Relaxed crystal structures

Li2TaNbO6 (R3), relaxed in r2SCAN:
{"group": "R3", "cell": {"a": 5.136, "c": 13.84}, "sites": [["Li", "3a", 0, 0, 0], ["Li", "3a", 0, 0, 0.4965], ["Ta", "3a", 0, 0, 0.7152], ["Nb", "3a", 0, 0, 0.2159], ["O", "9b", 0.0456, 0.3437, 0.7814], ["O", "9b", 0.0466, 0.7029, 0.2817]]}
